Relaxed crystal structures

PbV2O7 (C2), relaxed in r2SCAN+U:
{"group": "C2", "cell": {"a": 7.435, "b": 8.384, "c": 5.041, "beta": 103.02}, "sites": [["Pb", "2a", 0, 0.31, 0], ["V", "4c", 0.1977, 0.9478, 0.4134], ["O", "2b", 0, 0.8633, 0.5], ["O", "4c", 0.1408, 0.1261, 0.2656], ["O", "4c", 0.2756, 0.8222, 0.2013], ["O", "4c", 0.3598, 0.9785, 0.7055]]}

BiVO5 (C2/c), relaxed in r2SCAN:
{"group": "C2/c", "cell": {"a": 7.25, "b": 8.917, "c": 7.474, "beta": 114.48}, "sites": [["Bi", "4b", 0, 0.5, 0], ["V", "4e", 0, 0.1675, 0.25], ["O", "4e", 0, 0.5934, 0.25], ["O", "8f", 0.1926, 0.0593, 0.4117], ["O", "8f", 0.0902, 0.2836, 0.1243]]}

PbV2O7 (P-1), relaxed in r2SCAN+U:
{"group": "P-1", "cell": {"a": 5.277, "b": 8.479, "c": 7.983, "alpha": 88.56, "beta": 104.74, "gamma": 88.06}, "sites": [["Pb", "1a", 0, 0, 0], ["Pb", "1h", 0.5, 0.5, 0.5], ["V", "2i", 0.5311, 0.2528, 0.125], ["V", "2i", 0.1335, 0.3124, 0.7443], ["O", "2i", 0.3148, 0.3641, 0.9533], ["O", "2i", 0.0414, 0.1264, 0.7716], ["O", "2i", 0.3721, 0.0873, 0.1445], ["O", "2i", 0.8138, 0.2065, 0.0685], ["O", "2i", 0.6018, 0.3558, 0.3082], ["O", "2i", 0.3317, 0.3085, 0.6062], ["O", "2i", 0.8761, 0.441, 0.6747]]}

PbV2O7 (R-3c), relaxed in r2SCAN+U:
{"group": "R-3c", "cell": {"a": 5.331, "c": 42.977}, "sites": [["Pb", "6b", 0, 0, 0], ["V", "12c", 0, 0, 0.209], ["O", "6a", 0, 0, 0.25], ["O", "36f", 0.017, 0.388, 0.3626]]}

PbV2O7 (P21/c), relaxed in r2SCAN+U:
{"group": "P2_1/c", "cell": {"a": 5.283, "b": 9.007, "c": 16.268, "beta": 104.14}, "sites": [["Pb", "4e", 0.7021, 0.9289, 0.8531], ["V", "4e", 0.2692, 0.1495, 0.9366], ["V", "4e", 0.0945, 0.7488, 0.7402], ["O", "4e", 0.0693, 0.2786, 0.8675], ["O", "4e", 0.8711, 0.7501, 0.8], ["O", "4e", 0.7788, 1.0765, 0.7558], ["O", "4e", 0.3251, 0.8801, 0.7732], ["O", "4e", 0.0993, 0.9919, 0.9237], ["O", "4e", 0.5494, 0.1186, 0.9049], ["O", "4e", 0.6625, 0.7991, 0.9591]]}

PbV2O7 (P63/m), relaxed in r2SCAN+U:
{"group": "P6_3/m", "cell": {"a": 5.333, "c": 14.324}, "sites": [["Pb", "2b", 0, 0, 0], ["V", "4f", "2/3", "1/3", 0.1269], ["O", "2d", "2/3", "1/3", 0.25], ["O", "12i", 0.3503, 0.055, 0.0879]]}

PbV2O7 (P-31c), relaxed in r2SCAN+U:
{"group": "P-31c", "cell": {"a": 5.332, "c": 14.332}, "sites": [["Pb", "2b", 0, 0, 0], ["V", "4f", "2/3", "1/3", 0.1269], ["O", "2d", "2/3", "1/3", 0.25], ["O", "12i", 0.3503, 0.0551, 0.0879]]}

CoVO4 (Cmcm), relaxed in r2SCANh:
{"group": "Cmcm", "cell": {"a": 5.428, "b": 8.092, "c": 5.74}, "sites": [["Co", "4a", 0, 0, 0], ["V", "4c", 0, 0.3536, 0.25], ["O", "8f", 0, 0.2302, 0.0239], ["O", "8g", 0.2699, 0.4823, 0.25]]}
